Relaxed crystal structures

GeI2 (P-3m1), relaxed in r2SCAN+rVV10:
{"group": "P-3m1", "cell": {"a": 4.223, "c": 6.894}, "sites": [["Ge", "1a", 0, 0, 0], ["I", "2d", "1/3", "2/3", 0.2535]]}

GeI (P-3m1), relaxed in r2SCAN+rVV10:
{"group": "P-3m1", "cell": {"a": 4.168, "c": 8.931}, "sites": [["Ge", "2d", "1/3", "2/3", 0.039], ["I", "2d", "1/3", "2/3", 0.3231]]}

GeI3 (R-3), relaxed in r2SCAN+rVV10:
{"group": "R-3", "cell": {"a": 7.049, "c": 19.726}, "sites": [["Ge", "3a", 0, 0, 0], ["Ge", "3b", 0, 0, 0.5], ["I", "18f", -0.0122, 0.3173, 0.0816]]}

GeSbI2 (P-3m1), relaxed in r2SCAN+rVV10:
{"group": "P-3m1", "cell": {"a": 4.182, "c": 37.415}, "sites": [["Ge", "2c", 0, 0, 0.0928], ["Ge", "2c", 0, 0, 0.2783], ["I", "2d", "2/3", "1/3", 0.0456], ["I", "2d", "1/3", "2/3", 0.14], ["I", "2d", "2/3", "1/3", 0.2311], ["I", "2d", "1/3", "2/3", 0.3256], ["Sb", "2d", "2/3", "1/3", 0.415], ["Sb", "2d", "1/3", "2/3", 0.4574]]}

Ge7Te2I10 (P-3m1), relaxed in r2SCAN+rVV10:
{"group": "P-3m1", "cell": {"a": 4.157, "c": 42.914}, "sites": [["Ge", "1a", 0, 0, 0], ["Ge", "2c", 0, 0, 0.1624], ["Ge", "2c", 0, 0, 0.3249], ["Ge", "2d", "2/3", "1/3", 0.4786], ["Te", "2c", 0, 0, 0.4453], ["I", "2d", "1/3", "2/3", 0.0414], ["I", "2d", "2/3", "1/3", 0.121], ["I", "2d", "1/3", "2/3", 0.2038], ["I", "2d", "2/3", "1/3", 0.2835], ["I", "2d", "1/3", "2/3", 0.3664]]}

Sn2Ge5Te2I10 (P-3m1), relaxed in r2SCAN+rVV10:
{"group": "P-3m1", "cell": {"a": 4.241, "c": 43.011}, "sites": [["Ge", "1a", 0, 0, 0], ["Ge", "2c", 0, 0, 0.1598], ["Ge", "2c", 0, 0, 0.3195], ["Sn", "2d", "2/3", "1/3", 0.4749], ["Te", "2c", 0, 0, 0.438], ["I", "2d", "1/3", "2/3", 0.0405], ["I", "2d", "2/3", "1/3", 0.1193], ["I", "2d", "1/3", "2/3", 0.2002], ["I", "2d", "2/3", "1/3", 0.2791], ["I", "2d", "1/3", "2/3", 0.36]]}

Sn2Ge5Te2I10 (P-3m1), relaxed in r2SCAN+rVV10:
{"group": "P-3m1", "cell": {"a": 4.284, "c": 41.791}, "sites": [["Ge", "1b", 0, 0, 0.5], ["Ge", "2c", 0, 0, 0.0816], ["Ge", "2c", 0, 0, 0.2449], ["Sn", "2d", "2/3", "1/3", 0.4138], ["Te", "2d", "1/3", "2/3", 0.4599], ["I", "2d", "2/3", "1/3", 0.0404], ["I", "2d", "1/3", "2/3", 0.1228], ["I", "2d", "2/3", "1/3", 0.2037], ["I", "2d", "1/3", "2/3", 0.286], ["I", "2c", 0, 0, 0.3667]]}

Sn2Ge5Te2I10 (P-3m1), relaxed in r2SCAN+rVV10:
{"group": "P-3m1", "cell": {"a": 4.212, "c": 43.47}, "sites": [["Ge", "1a", 0, 0, 0], ["Sn", "2c", 0, 0, 0.1644], ["Ge", "2c", 0, 0, 0.3288], ["Ge", "2d", "2/3", "1/3", 0.4789], ["Te", "2c", 0, 0, 0.4465], ["I", "2d", "1/3", "2/3", 0.0403], ["I", "2d", "2/3", "1/3", 0.1184], ["I", "2d", "1/3", "2/3", 0.2105], ["I", "2d", "2/3", "1/3", 0.2885], ["I", "2d", "1/3", "2/3", 0.3692]]}
